Relaxed structures from a DFT study of Al substituting for Ni at the coincidence interface of NiAl(110) with Si-terminated 3C-SiC(111)

They can include metastable forms and reference structures, such as a clean host or a free molecule. Learned potentials proposed many of the starting structures, and made any amorphous part.

A slab (Al61C56Ni59Si56, net moment 10.6 μB), relaxed in r2SCAN with the first 48 atoms held:
232
Lattice="0 8.0993 0 -14.3177 0 0 0 0 33.24" pbc="T T F"
Si -14.271 0.016 14.029
Si -2.995 0.574 14.04
Si -0.983 2.911 14
Si -4.018 3.498 13.998
Si -13.252 5.197 14.044
Si -1.98 5.768 14.022
Si -5.034 6.35 14.031
Si -8.126 6.944 14.022
Si -6.059 1.154 14.105
Si -9.154 1.729 14.142
Si -12.248 2.318 14.051
Si -7.07 4.089 14.058
Si -10.185 4.643 14.057
Si -11.228 7.547 14.056
C -2.678 2.324 14.635
C -5.705 2.917 14.592
C -0.622 4.632 14.622
C -3.672 5.217 14.618
C -12.92 6.954 14.571
C -1.64 7.537 14.625
C -4.682 0.003 14.721
C -10.888 1.192 14.744
C -13.958 1.771 14.692
C -8.787 3.513 14.713
C -11.867 4.051 14.686
C -6.752 5.821 14.674
C -9.829 6.373 14.699
C -7.776 0.564 14.789
Al -10.721 2.905 16.445
Ni -0.546 0.825 16.458
Ni -3.714 1.017 16.47
Al -13.605 2.851 16.503
Al -2.242 3.004 16.506
Al -5.167 3.062 16.527
Ni -9.293 4.966 16.465
Al -13.447 6.874 16.506
Al -2.092 6.977 16.52
Al -7.948 3.015 16.563
Ni -12.108 4.766 16.646
Ni -0.666 4.854 16.634
Ni -3.642 5.084 16.633
Ni -6.503 5.178 16.638
Al -10.624 6.894 16.598
Al -7.863 7.052 16.592
Al -5.022 7.127 16.579
Ni -11.882 0.852 16.651
Ni -6.678 0.978 16.685
Ni -9.283 0.918 16.761
Al -0.313 6.305 4.699
Si -3.025 0.531 6.537
Si -6.112 1.127 6.513
Si -9.175 1.706 6.522
Si -12.236 2.283 6.501
Si -0.988 2.881 6.532
Si -4.071 3.435 6.499
Si -7.135 4.018 6.518
Si -10.19 4.598 6.516
Si -13.265 5.183 6.468
Si -2.006 5.756 6.457
Si -5.092 6.333 6.495
Si -8.157 6.916 6.518
Si -14.287 8.053 6.459
Si -11.235 7.485 6.55
C -7.808 0.557 7.123
C -10.874 1.135 7.12
C -13.942 1.706 7.076
C -2.695 2.29 7.094
C -5.767 2.868 7.116
C -8.83 3.447 7.13
C -11.895 4.029 7.093
C -0.644 4.607 7.146
C -3.714 5.184 7.069
C -6.788 5.764 7.11
C -9.851 6.342 7.123
C -1.67 7.493 7.145
C -4.741 8.074 7.102
C -12.917 6.919 7.157
Si -7.804 0.565 9.028
Si -10.873 1.143 9.027
Si -13.94 1.712 8.996
Si -2.692 2.298 9.007
Si -5.762 2.876 9.022
Si -8.825 3.454 9.034
Si -11.894 4.036 9.01
Si -0.639 4.614 9.016
Si -3.707 5.193 8.988
Si -6.78 5.771 9.014
Si -9.848 6.35 9.029
Si -12.915 6.924 9.028
Si -1.664 7.499 9.016
Si -4.735 8.08 9.011
C -12.57 0.571 9.637
C -1.325 1.149 9.616
C -4.395 1.722 9.626
C -10.525 2.884 9.65
C -13.589 3.453 9.62
C -2.345 4.042 9.609
C -5.409 4.624 9.617
C -8.478 5.201 9.64
C -11.541 5.775 9.644
C -0.294 6.355 9.64
C -3.369 6.932 9.621
C -6.436 7.513 9.632
C -9.502 8.096 9.647
C -7.46 2.304 9.657
Si -9.5 0.006 11.546
Si -12.574 0.577 11.531
Si -1.325 1.157 11.508
Si -4.391 1.729 11.529
Si -13.59 3.468 11.514
Si -2.342 4.054 11.499
Si -5.404 4.628 11.517
Si -8.472 5.2 11.535
Si -11.543 5.777 11.538
Si -0.29 6.361 11.528
Si -3.36 6.94 11.517
Si -6.425 7.522 11.53
Si -7.451 2.308 11.566
Si -10.52 2.887 11.557
C -14.275 0.02 12.134
C -3.024 0.584 12.137
C -0.978 2.899 12.113
C -4.034 3.478 12.107
C -13.237 5.2 12.135
C -1.991 5.793 12.121
C -5.061 6.376 12.137
C -8.13 6.953 12.147
C -6.09 1.149 12.179
C -9.154 1.737 12.212
C -12.228 2.317 12.161
C -7.104 4.06 12.152
C -10.168 4.631 12.163
C -11.193 7.53 12.16
Al -2.138 0.927 18.434
Al -13.558 0.88 18.501
Al -5.037 0.972 18.534
Ni -0.725 2.916 18.509
Ni -6.503 3.006 18.519
Ni -3.634 2.977 18.469
Al -2.139 4.976 18.55
Ni -12.11 6.944 18.519
Ni -3.551 7.024 18.535
Ni -0.652 6.975 18.46
Ni -12.141 2.877 18.552
Ni -9.335 2.938 18.551
Al -13.573 4.926 18.57
Al -10.706 4.938 18.573
Al -7.904 4.996 18.579
Al -5.032 5.018 18.58
Ni -9.282 7.006 18.614
Ni -6.449 7.057 18.614
Al -10.71 0.898 18.678
Al -7.895 0.95 18.695
Ni -3.552 0.915 20.498
Ni -0.716 0.942 20.495
Al -2.154 2.941 20.542
Ni -12.192 0.931 20.605
Ni -6.418 0.908 20.617
Al -13.605 2.939 20.568
Al -10.74 2.948 20.61
Al -5.009 2.95 20.563
Al -7.875 2.958 20.606
Ni -12.178 4.966 20.579
Ni -9.311 4.98 20.584
Ni -6.434 4.984 20.581
Ni -3.557 4.974 20.58
Ni -0.713 4.963 20.587
Al -13.606 6.996 20.581
Al -10.754 6.988 20.625
Al -7.868 6.996 20.635
Al -4.976 7.006 20.599
Al -2.112 7.005 20.569
Ni -9.31 0.918 20.69
Al -13.626 0.919 22.597
Al -10.761 0.92 22.634
Al -7.849 0.923 22.636
Al -4.974 0.92 22.588
Al -2.139 0.92 22.566
Ni -12.183 2.948 22.629
Ni -9.305 2.934 22.637
Ni -6.42 2.937 22.616
Ni -3.566 2.951 22.597
Ni -0.719 2.951 22.614
Al -13.602 4.975 22.611
Al -10.742 4.974 22.606
Al -7.869 4.966 22.606
Al -4.998 4.969 22.596
Al -2.139 4.971 22.607
Ni -9.302 7.007 22.645
Ni -6.421 6.992 22.637
Ni -12.209 7.005 22.659
Ni -3.54 6.988 22.652
Ni -0.72 6.986 22.683
Ni -12.182 0.905 24.622
Ni -9.3 0.921 24.63
Ni -6.418 0.92 24.625
Ni -3.565 0.903 24.596
Ni -0.725 0.941 24.608
Al -13.597 2.943 24.642
Al -10.741 2.946 24.639
Al -7.861 2.947 24.633
Al -4.995 2.946 24.622
Al -2.158 2.946 24.631
Ni -0.715 4.944 24.627
Ni -12.168 4.981 24.613
Ni -9.3 4.968 24.609
Ni -6.431 4.973 24.611
Ni -3.576 4.989 24.614
Al -10.723 6.993 24.63
Al -7.864 6.993 24.637
Al -5.014 6.995 24.627
Al -13.642 6.993 24.754
Al -2.105 6.993 24.751
Ni -9.292 2.942 26.543
Ni -6.434 2.946 26.541
Ni -3.618 2.949 26.544
Ni -12.066 6.993 26.548
Ni -3.676 6.994 26.548
Ni -12.13 2.94 26.552
Ni -0.721 2.946 26.57
Ni -9.277 6.998 26.552
Ni -6.457 6.999 26.555
Al -13.568 0.933 26.691
Al -7.863 0.926 26.744
Al -2.189 0.935 26.688
Al -13.555 4.955 26.69
Al -7.868 4.966 26.739
Al -2.187 4.957 26.688
Al -10.716 0.923 26.758
Al -5.018 0.925 26.758
Al -10.71 4.966 26.752
Al -5.03 4.968 26.754
